Relaxed structures from a DFT study of a free-standing (100) film of 6 cation layers cut from brookite (Pbca) TiO2; indexed on a 9.2 × 5.4 × 5.1 Å cell, with 1 × (3 O replaced by 2 N) on each face per 28 Å² cell

They can include metastable forms, forms that only their symmetry keeps from distorting, and reference structures, such as a clean host or a free molecule. Many lattices were held, and may come from another functional. Learned potentials proposed many of the starting structures, and made any amorphous part.

A film (4 N, 18 O and 12 Ti atoms), relaxed in r2SCAN+rVV10:
34
Lattice="5.1229 0 0 0 5.4414 0 0 0 27.1" pbc="T T F"
O 4.234 1.254 6.999
Ti 3.272 2.253 8.219
Ti 0.056 0.287 8.289
O 1.413 1.928 8.585
N 4.294 3.884 8.71
O 1.611 4.686 9.05
N 4.045 1.129 9.426
Ti 0.571 3.122 9.921
Ti 3.113 4.841 10.24
O 2.427 3.226 10.94
O 4.929 4.71 11.123
O 2.333 0.581 11.46
O 5.035 2.13 11.47
Ti 0.628 0.467 12.304
Ti 3.28 2.202 12.408
O 4.178 0.815 13.422
O 1.658 1.882 13.5
O 3.453 3.561 13.6
O 0.933 4.628 13.679
Ti 1.831 3.241 14.692
Ti 4.483 4.976 14.796
O 0.076 3.312 15.63
O 2.778 4.862 15.64
O 0.182 0.733 15.978
O 2.684 2.217 16.16
Ti 1.998 0.601 16.86
Ti 4.541 2.321 17.179
N 1.066 4.313 17.674
O 3.5 0.756 18.051
N 0.817 1.558 18.39
O 3.698 3.515 18.515
Ti 5.055 5.155 18.811
Ti 1.84 3.19 18.881
O 0.877 4.188 20.101

A film (4 N, 18 O and 12 Ti atoms), relaxed in r2SCAN+rVV10:
34
Lattice="5.1229 0 0 0 5.4414 0 0 0 27.1" pbc="T T F"
O 1.69 1.419 6.996
Ti 0.717 0.428 8.214
Ti 2.637 2.384 8.288
O 3.984 0.749 8.588
N 1.742 4.24 8.714
O 4.183 3.429 9.057
N 1.484 1.559 9.418
Ti 3.136 4.987 9.936
Ti 0.584 3.28 10.232
O 4.996 4.894 10.948
O 2.377 3.407 11.122
O 2.457 0.553 11.462
O 4.931 2.107 11.475
Ti 3.227 2.221 12.344
Ti 0.712 0.489 12.373
O 4.221 0.775 13.436
O 1.636 1.851 13.473
O 0.939 4.572 13.627
O 3.477 3.496 13.664
Ti 1.864 3.21 14.728
Ti 4.47 4.941 14.755
O 0.118 3.272 15.637
O 2.766 4.827 15.626
O 0.197 0.685 15.98
O 2.702 2.172 16.152
Ti 1.993 0.558 16.87
Ti 4.564 2.265 17.163
N 1.09 4.277 17.681
O 3.513 0.707 18.045
N 0.833 1.517 18.386
O 3.713 3.469 18.511
Ti 5.059 5.101 18.811
Ti 1.858 3.146 18.886
O 0.884 4.137 20.104
